Relaxed structures from a DFT study of Y in place of Hf paired with a vacancy of O at the 180° domain wall on (010) in polar orthorhombic (Pca21) HfO2

They can include metastable forms and reference structures, such as a clean host or a free molecule. Learned potentials proposed many of the starting structures, and made any amorphous part.

The defect with the wall at one place (Hf71O143Y, charge +1), relaxed in r2SCAN+rVV10:
215
Lattice="5.0433 5.2312 0 -5.0433 5.2312 0 -0.0006 0.0002 45.3435" pbc="T T T"
O -1.262 1.547 0.002
O 1.262 3.771 0.004
O -1.261 4.078 0
O 3.783 4.078 0
O -3.783 6.302 0.001
O 1.26 6.302 0.001
O -1.262 6.778 0.002
O 1.262 9.002 0.004
Hf 0.076 2.525 1.213
Hf -2.447 5.321 1.212
Hf 2.596 5.321 1.212
Hf 0.076 7.757 1.213
O 1.8 1.889 2.235
O -0.721 5.955 2.233
O 4.323 5.955 2.234
O 1.8 7.12 2.235
O -0.79 3.371 2.83
O -3.311 4.473 2.83
O 1.732 4.473 2.83
O -0.79 8.602 2.83
Hf -2.522 2.766 3.875
Hf 2.521 2.766 3.875
Hf -0.001 5.078 3.874
Hf -0.001 10.309 3.874
O -1.252 1.409 4.867
O -3.773 6.433 4.867
O 1.27 6.433 4.867
O -1.252 6.641 4.867
O 1.279 3.824 5.243
O -1.243 4.018 5.243
O 3.8 4.018 5.243
O 1.279 9.056 5.243
Hf 0.013 2.451 6.213
Hf -2.509 5.391 6.213
Hf 2.534 5.391 6.213
Hf 0.012 7.682 6.213
O 1.826 1.913 7.216
O -0.696 5.928 7.215
O 4.347 5.928 7.215
O 1.826 7.144 7.215
O -0.684 3.307 7.918
O -3.206 4.535 7.919
O 1.838 4.535 7.919
O -0.684 8.538 7.919
Hf -2.501 2.777 8.886
Hf 2.543 2.776 8.886
Hf 0.021 5.064 8.886
Hf 0.021 10.295 8.886
O -1.248 1.401 9.893
O -3.77 6.438 9.894
O 1.273 6.439 9.893
O -1.248 6.632 9.894
O 1.29 3.809 10.265
O -1.231 4.03 10.265
O 3.812 4.03 10.265
O 1.29 9.041 10.265
Hf 0.005 2.46 11.226
Hf -2.517 5.378 11.228
Hf 2.527 5.379 11.227
Hf 0.005 7.691 11.226
O 1.704 1.83 12.323
O -0.817 6.01 12.324
O 4.226 6.009 12.323
O 1.704 7.061 12.323
O -0.701 3.348 12.887
O -3.222 4.492 12.89
O 1.822 4.492 12.889
O -0.701 8.579 12.888
Hf -2.413 2.7 13.881
Hf -4.937 5.136 13.883
Hf 0.107 5.135 13.882
Hf -2.412 7.931 13.88
O 1.311 3.672 15.125
O -1.21 4.157 15.127
O 3.833 4.158 15.13
O 1.309 8.904 15.126
O -1.285 1.461 15.151
O -3.808 6.369 15.159
O 1.235 6.37 15.156
O -1.286 6.692 15.151
Hf -0.048 2.696 16.309
Hf -2.57 5.131 16.308
Hf 2.47 5.132 16.31
Hf -0.05 7.926 16.308
O -1.775 3.331 17.364
O -4.289 4.487 17.371
O 0.742 4.497 17.36
O -1.774 8.565 17.367
O 0.774 1.86 17.971
O -1.748 5.965 17.966
O 3.293 5.968 17.97
O 0.771 7.092 17.972
Hf -0.001 0.14 18.971
Hf -0.004 5.37 18.976
Hf -2.522 7.684 18.974
Hf 2.512 7.692 18.972
O 1.262 3.81 19.991
O -1.267 4.017 20.003
O 3.788 4.021 20.003
O 1.25 9.037 20.026
O -1.299 1.4 20.369
O -3.821 6.415 20.382
O 1.221 6.428 20.383
O -1.293 6.634 20.368
Hf -0.023 2.757 21.308
Hf -2.538 5.05 21.331
Hf 2.514 5.069 21.306
Hf -0.022 7.991 21.327
O 0.724 4.501 22.329
O -1.827 8.559 22.336
O -1.817 3.302 22.364
O -4.299 4.476 22.451
O 0.656 1.898 23.031
O -1.821 5.931 23.01
O 3.171 5.94 23.061
O 0.662 7.163 23.074
Hf -0.079 0.16 24.033
Hf -0.007 5.353 23.951
Hf -2.596 7.678 23.953
Hf 2.458 7.683 24.027
O 1.211 3.77 25.027
O -1.303 4.025 24.96
O 3.738 3.973 25.003
O -1.318 6.603 25.319
O -1.318 1.423 25.4
O -3.825 6.368 25.383
O 1.199 6.38 25.364
O 1.204 9.051 25.383
Hf -2.404 5.12 26.292
Hf -0.043 2.774 26.405
Hf 2.482 5.064 26.377
Hf -0.124 7.833 26.35
O -1.837 3.433 27.401
O 0.692 4.543 27.363
O -1.601 8.732 27.485
O 0.849 1.828 27.921
O -1.722 6.045 27.965
O 3.123 6.054 27.995
O 0.707 7.305 28.069
Y -0.095 0.16 29.123
Hf 0.008 5.416 29.102
Hf -2.516 7.692 29.133
Hf 2.521 7.714 29.116
O 1.204 3.851 29.996
O -1.282 4.054 30.032
O 3.681 3.956 30.146
O 1.255 9.054 30.069
O 1.253 6.459 30.421
O -1.249 6.613 30.415
O -1.295 1.42 30.474
O -3.743 6.551 30.488
Hf -0.012 2.797 31.447
Hf -2.547 5.078 31.443
Hf 2.482 5.065 31.473
Hf -0.026 8.024 31.454
O -1.853 3.317 32.399
O -4.384 4.567 32.387
O 0.664 4.556 32.391
O -1.849 8.539 32.449
O 0.667 1.94 33.141
O -1.835 5.936 33.119
O 3.202 5.931 33.131
O 0.694 7.154 33.117
Hf -0.014 0.176 34.13
Hf -0.013 5.411 34.133
Hf -2.538 7.683 34.144
Hf 2.517 7.69 34.124
O 1.239 3.852 35.069
O -1.28 4.015 35.07
O 3.764 4.017 35.082
O 1.241 9.079 35.062
O -1.268 1.397 35.476
O -3.792 6.46 35.484
O 1.254 6.469 35.474
O -1.265 6.623 35.477
Hf -0.013 2.791 36.458
Hf -2.534 5.065 36.459
Hf 2.509 5.071 36.458
Hf -0.01 8.025 36.457
O -1.842 3.308 37.422
O -4.36 4.546 37.424
O 0.68 4.548 37.422
O -1.842 8.54 37.423
O 0.682 1.929 38.141
O -1.839 5.928 38.14
O 3.206 5.929 38.141
O 0.684 7.159 38.14
Hf -0.013 0.17 39.134
Hf -0.014 5.401 39.134
Hf -2.536 7.688 39.133
Hf 2.508 7.687 39.134
O 1.244 3.834 40.102
O -1.278 4.022 40.102
O 3.765 4.022 40.102
O 1.244 9.065 40.103
O -1.271 1.414 40.482
O -3.793 6.441 40.482
O 1.251 6.442 40.482
O -1.271 6.645 40.482
Hf 0.001 2.772 41.471
Hf -2.521 5.082 41.47
Hf 2.522 5.082 41.47
Hf 0 8.003 41.471
O -1.734 3.376 42.516
O -4.255 4.479 42.516
O 0.788 4.479 42.516
O -1.734 8.607 42.516
O 0.717 1.896 43.114
O -1.804 5.959 43.113
O 3.239 5.959 43.114
O 0.717 7.127 43.114
Hf -0.079 0.093 44.133
Hf -0.079 5.324 44.133
Hf -2.599 7.759 44.134
Hf 2.445 7.759 44.133

The defect with the wall at one place (Hf71O143Y, charge +1), relaxed in r2SCAN+rVV10:
215
Lattice="5.0433 5.2312 0 -5.0433 5.2312 0 -0.0006 0.0002 45.3435" pbc="T T T"
O 1.213 3.795 0.002
O -1.307 4.111 0.018
O 3.737 4.11 0.021
O 1.213 9.026 0.003
Hf -0.014 2.56 1.177
Hf -2.53 5.355 1.178
Hf 2.512 5.356 1.181
Hf -0.014 7.791 1.177
O 1.717 1.931 2.222
O -0.809 5.997 2.225
O 4.238 5.994 2.224
O 1.719 7.164 2.22
O -0.847 3.401 2.828
O -3.371 4.526 2.831
O 1.675 4.527 2.831
O -0.843 8.628 2.836
Hf -2.597 2.815 3.841
Hf 2.45 2.804 3.843
Hf -0.075 5.121 3.844
Hf -0.071 10.349 3.843
O 1.19 1.243 4.857
O -1.334 1.45 4.852
O 1.185 6.489 4.855
O -1.337 6.68 4.866
O 1.214 3.871 5.233
O -1.311 4.067 5.23
O 3.736 4.063 5.241
O 1.216 9.103 5.252
Hf -0.062 2.496 6.172
Hf -2.585 5.433 6.196
Hf 2.464 5.449 6.163
Hf -0.063 7.731 6.19
O 1.758 1.963 7.193
O -0.766 5.976 7.201
O 4.275 5.973 7.204
O 1.76 7.194 7.208
O -0.767 3.346 7.88
O 1.773 4.59 7.89
O -0.725 8.583 7.931
O -3.271 4.599 7.967
Hf 2.456 2.862 8.843
Hf -0.024 5.088 8.829
Hf -2.584 2.833 8.874
Hf -0.071 10.366 8.876
O -1.342 6.675 9.84
O 1.198 1.312 9.862
O -1.323 1.463 9.875
O 1.187 6.51 9.876
O 1.201 3.837 10.246
O -1.283 4.06 10.195
O 3.711 4.109 10.24
O 1.235 9.175 10.418
Hf -2.483 5.504 11.062
Hf -0.106 2.475 11.239
Hf 2.395 5.434 11.242
Hf -0.089 7.737 11.237
O -0.833 5.989 12.226
O 3.971 6.156 12.313
O 1.589 7.218 12.326
O -3.502 6.758 12.422
O -1.046 3.495 12.799
O 1.623 4.369 12.825
O -0.908 8.595 12.82
Hf -0.041 5.042 13.932
Y -0.038 10.358 13.92
Hf -2.43 2.541 14.002
Hf 2.509 2.725 13.978
O 1.321 6.295 14.932
O -1.184 6.602 14.875
O -3.674 6.413 15.027
O -1.213 1.387 15.054
O 1.33 8.949 15.055
O 1.245 3.768 15.265
O -1.233 3.962 15.289
O 3.749 3.902 15.361
Hf -2.449 5.35 16.319
Hf 0.051 7.654 16.285
Hf 0.076 2.411 16.381
Hf 2.549 5.309 16.353
O -0.659 5.897 17.255
O 4.36 5.875 17.314
O -3.18 7.102 17.334
O 1.851 7.118 17.257
O -3.252 4.457 17.921
O -0.712 3.294 17.995
O 1.796 4.468 17.992
O -0.687 8.489 17.985
Hf -2.519 2.73 18.991
Hf 2.542 2.737 19.026
Hf 0 5.029 19.009
Hf 0.011 10.242 19.003
O -1.244 1.357 19.945
O -3.761 6.4 19.949
O 1.282 6.409 19.936
O -1.236 6.581 19.947
O 1.258 3.804 20.35
O -1.265 3.969 20.341
O 1.271 9.023 20.329
O 3.789 3.968 20.351
Hf 0.004 2.407 21.333
Hf -2.514 5.357 21.338
Hf 2.529 5.363 21.335
Hf 0.013 7.641 21.339
O -0.687 5.884 22.294
O 4.353 5.884 22.297
O -3.209 7.122 22.293
O 1.834 7.121 22.293
O -0.702 3.275 23.006
O -3.228 4.497 23.007
O 1.824 4.503 23.012
O -0.698 8.503 23.01
Hf -2.525 2.745 24.012
Hf 2.518 2.745 24.009
Hf -0.002 5.032 24.011
Hf -0.005 10.264 24.012
O -1.259 1.37 24.973
O -3.782 6.411 24.971
O 1.262 6.412 24.971
O -1.259 6.6 24.971
O 1.249 3.788 25.352
O -1.273 3.992 25.35
O 3.771 3.992 25.352
O 1.25 9.02 25.352
Hf -0.022 2.433 26.35
Hf -2.543 5.353 26.345
Hf 2.5 5.353 26.346
Hf -0.022 7.665 26.349
O 1.716 1.833 27.382
O -0.807 5.954 27.381
O 4.236 5.954 27.382
O 1.716 7.064 27.382
O -0.747 3.308 27.986
O -3.272 4.479 27.982
O 1.771 4.478 27.982
O -0.747 8.539 27.986
Hf -2.482 2.685 29.012
Hf 2.561 2.685 29.012
Hf 0.047 5.118 29.009
Hf 0.047 10.349 29.009
O -1.287 1.447 30.219
O 1.223 3.671 30.219
O -1.302 4.147 30.21
O 3.741 4.147 30.21
O -3.806 6.372 30.199
O 1.237 6.372 30.199
O -1.287 6.678 30.219
O 1.223 8.902 30.22
Hf -0.119 2.701 31.433
Hf -2.632 5.134 31.43
Hf 2.411 5.134 31.43
Hf -0.119 7.932 31.433
O -1.839 3.343 32.449
O 3.204 3.343 32.449
O 0.68 4.509 32.444
O 0.68 9.74 32.444
O 0.756 1.857 33.04
O -1.767 5.994 33.039
O 3.276 5.994 33.039
O 0.756 7.089 33.04
Hf -0.039 0.154 34.09
Hf -0.039 5.385 34.09
Hf -2.561 7.698 34.094
Hf 2.482 7.698 34.094
O 1.207 3.824 35.077
O -1.315 4.033 35.077
O 3.728 4.033 35.077
O 1.207 9.055 35.077
O -1.318 1.409 35.454
O -3.84 6.448 35.453
O 1.203 6.448 35.453
O -1.318 6.64 35.453
Hf -0.057 2.786 36.429
Hf -2.578 5.074 36.43
Hf 2.465 5.074 36.43
Hf -0.057 8.017 36.429
O -1.874 3.321 37.424
O 3.17 3.321 37.424
O 0.647 4.542 37.424
O 0.647 9.773 37.424
O 0.638 1.93 38.128
O -1.884 5.936 38.128
O 3.159 5.936 38.128
O 0.638 7.161 38.128
Hf -0.069 0.174 39.101
Hf -0.069 5.405 39.101
Hf -2.591 7.695 39.103
Hf 2.452 7.695 39.103
O 1.195 3.84 40.1
O -1.327 4.033 40.1
O 3.716 4.033 40.101
O 1.195 9.071 40.1
O -1.338 1.429 40.474
O -3.86 6.444 40.474
O 1.183 6.444 40.474
O -1.338 6.66 40.474
Hf -0.059 2.783 41.439
Hf -2.58 5.094 41.443
Hf 2.463 5.094 41.442
Hf -0.059 8.014 41.439
O -1.768 3.406 42.525
O 3.276 3.407 42.526
O -4.291 4.471 42.526
O 0.752 4.471 42.526
O 0.645 1.897 43.096
O -1.879 5.979 43.1
O 3.164 5.979 43.101
O 0.645 7.129 43.097
Hf 2.355 2.549 44.095
Hf -0.159 5.342 44.098
Hf 4.883 5.341 44.099
Hf 2.355 7.78 44.095
O -1.363 1.577 45.33
O -3.887 6.328 45.337
O 1.155 6.328 45.338
O -1.364 6.808 45.33

The defect with the wall at one place (Hf71O143Y, charge +1), relaxed in r2SCAN+rVV10:
215
Lattice="5.0433 5.2312 0 -5.0433 5.2312 0 -0.0006 0.0002 45.3435" pbc="T T T"
Hf 0.092 2.515 1.201
Hf -2.431 5.308 1.2
Hf 2.612 5.308 1.2
Hf 0.092 7.746 1.201
O -0.708 5.943 2.224
O 4.335 5.943 2.224
O -3.23 7.107 2.225
O 1.813 7.107 2.225
O -0.781 3.357 2.822
O -3.302 4.462 2.821
O 1.741 4.462 2.822
O -0.781 8.588 2.822
Hf -2.517 2.755 3.867
Hf 2.526 2.755 3.867
Hf 0.005 5.064 3.866
Hf 0.005 10.295 3.866
O -1.25 1.395 4.862
O -3.772 6.422 4.862
O 1.272 6.422 4.862
O -1.25 6.627 4.862
O 1.281 3.812 5.239
O -1.241 4.005 5.239
O 3.803 4.005 5.239
O 1.281 9.043 5.239
Hf 0.012 2.437 6.209
Hf -2.51 5.379 6.21
Hf 2.533 5.379 6.209
Hf 0.012 7.669 6.209
O 1.83 1.905 7.207
O -0.691 5.91 7.207
O 4.352 5.911 7.208
O 1.83 7.136 7.208
O -0.692 3.288 7.923
O -3.214 4.527 7.924
O 1.83 4.527 7.924
O -0.692 8.519 7.924
Hf -2.522 2.769 8.889
Hf 2.521 2.77 8.889
Hf 0 5.045 8.889
Hf -0.001 10.276 8.889
O -1.27 1.372 9.877
O -3.792 6.441 9.874
O 1.251 6.441 9.877
O -1.271 6.603 9.875
O 1.266 3.822 10.28
O -1.256 3.992 10.279
O 3.788 3.991 10.281
O 1.266 9.053 10.28
Hf -0.007 2.432 11.22
Hf -2.529 5.383 11.219
Hf 2.514 5.381 11.222
Hf -0.008 7.661 11.22
O 1.816 1.903 12.228
O -0.71 5.91 12.23
O 4.339 5.909 12.23
O 1.813 7.131 12.232
O -0.693 3.286 12.946
O -3.218 4.527 12.948
O 1.835 4.531 12.952
O -0.688 8.507 12.954
Hf -2.525 2.775 13.898
Hf 2.522 2.759 13.904
Hf -0.001 5.049 13.902
Hf -0.001 10.271 13.898
O -1.278 1.38 14.901
O -3.798 6.423 14.896
O 1.245 6.443 14.919
O -1.28 6.605 14.921
O 1.267 3.811 15.288
O -1.256 4.009 15.286
O 3.793 4 15.304
O 1.272 9.036 15.317
Hf -0.02 2.444 16.227
Hf 2.517 5.384 16.217
Hf -2.546 5.363 16.251
Hf -0.016 7.672 16.261
O 1.753 1.862 17.256
O -0.788 5.946 17.302
O 4.281 5.942 17.285
O 1.746 7.069 17.353
O -0.739 3.302 17.916
O 1.83 4.477 17.904
O -3.25 4.494 18
O -0.67 8.52 17.977
Hf 2.529 2.723 18.886
Hf 0.112 5.077 18.86
Hf 0.017 10.359 18.923
Hf -2.502 2.775 18.959
O -3.738 6.397 19.951
O -1.234 1.502 20.07
O 1.264 6.403 20.102
O -1.265 6.68 20.064
O 1.246 3.68 20.186
O 3.743 4.137 20.184
O -1.221 4.171 20.152
O 1.273 9.042 20.522
Hf -2.455 5.397 21.242
Hf 2.501 5.253 21.349
Hf -0.145 2.696 21.424
Hf -0.118 7.766 21.358
O -1.699 3.712 22.509
O 1.035 4.355 22.515
O 1.27 1.539 22.582
O 3.658 6.405 22.632
O -1.251 8.934 22.625
O -1.268 6.314 22.664
O 1.131 7.062 22.805
Y 0.001 0.121 23.998
Hf -2.402 2.531 24.037
Hf 0.104 5.391 24.019
Hf -2.417 7.783 24.009
O 1.276 3.792 24.997
O -1.199 4.122 25.039
O 1.311 9.003 24.968
O 3.747 4.032 25.144
O -1.172 6.69 25.244
O -1.209 1.444 25.334
O 1.333 6.421 25.317
O -3.655 6.529 25.343
Hf 0.054 2.774 26.4
Hf -2.494 5.105 26.386
Hf 2.538 5.075 26.44
Hf 0.032 8.021 26.396
O -1.778 3.316 27.345
O -4.29 4.552 27.323
O 0.753 4.525 27.367
O -1.749 8.543 27.417
O -1.719 5.955 28.021
O 0.799 7.129 28.03
O 0.784 1.904 28.059
O 3.319 5.95 28.054
Hf 0.063 0.164 29.079
Hf 0.061 5.403 29.082
Hf -2.463 7.683 29.096
Hf 2.59 7.692 29.068
O 1.305 3.836 30.023
O -1.217 4.019 30.016
O 3.829 4.021 30.036
O 1.303 9.066 30.007
O -1.195 1.395 30.414
O -3.722 6.449 30.425
O 1.325 6.461 30.414
O -1.196 6.62 30.415
Hf 0.05 2.785 31.416
Hf -2.47 5.057 31.417
Hf 2.571 5.065 31.416
Hf 0.052 8.02 31.415
O -1.785 3.296 32.368
O -4.301 4.543 32.371
O 0.736 4.547 32.371
O -1.784 8.529 32.372
O 0.747 1.92 33.094
O -1.773 5.923 33.092
O 3.272 5.924 33.094
O 0.749 7.151 33.092
Hf 0.052 0.166 34.097
Hf 0.052 5.398 34.097
Hf -2.47 7.677 34.096
Hf 2.573 7.676 34.097
O 1.302 3.837 35.041
O -1.22 4.004 35.04
O 3.824 4.005 35.042
O 1.301 9.068 35.041
O -1.208 1.386 35.446
O -3.73 6.455 35.446
O 1.314 6.456 35.446
O -1.208 6.617 35.446
Hf 0.045 2.783 36.428
Hf -2.477 5.058 36.427
Hf 2.567 5.058 36.428
Hf 0.045 8.014 36.428
O -1.785 3.301 37.397
O -4.306 4.539 37.398
O 0.737 4.539 37.398
O -1.785 8.532 37.398
O 0.733 1.918 38.114
O -1.788 5.921 38.113
O 3.255 5.921 38.114
O 0.733 7.149 38.114
Hf 0.03 0.159 39.107
Hf 0.03 5.39 39.107
Hf -2.491 7.679 39.107
Hf 2.552 7.679 39.107
O 1.284 3.822 40.083
O -1.237 4.015 40.083
O 3.806 4.015 40.083
O 1.284 9.053 40.083
O -1.232 1.406 40.459
O -3.753 6.431 40.459
O 1.29 6.431 40.459
O -1.232 6.637 40.459
Hf -2.485 5.073 41.45
Hf 2.559 5.073 41.45
Hf 0.037 2.763 41.45
Hf 0.037 7.994 41.45
O -1.697 3.368 42.501
O -4.218 4.468 42.501
O 0.826 4.468 42.501
O -1.696 8.599 42.501
O 0.747 1.883 43.096
O -1.774 5.952 43.095
O 3.269 5.952 43.095
O 0.747 7.115 43.096
Hf -0.054 0.081 44.115
Hf -0.054 5.312 44.115
Hf -2.574 7.75 44.116
Hf 2.469 7.75 44.116
O -1.244 1.535 45.333
O 1.283 3.758 45.336
O -1.239 4.07 45.332
O 3.805 4.07 45.332
O -3.765 6.292 45.331
O 1.278 6.292 45.331
O -1.244 6.767 45.333
O 1.283 8.989 45.336
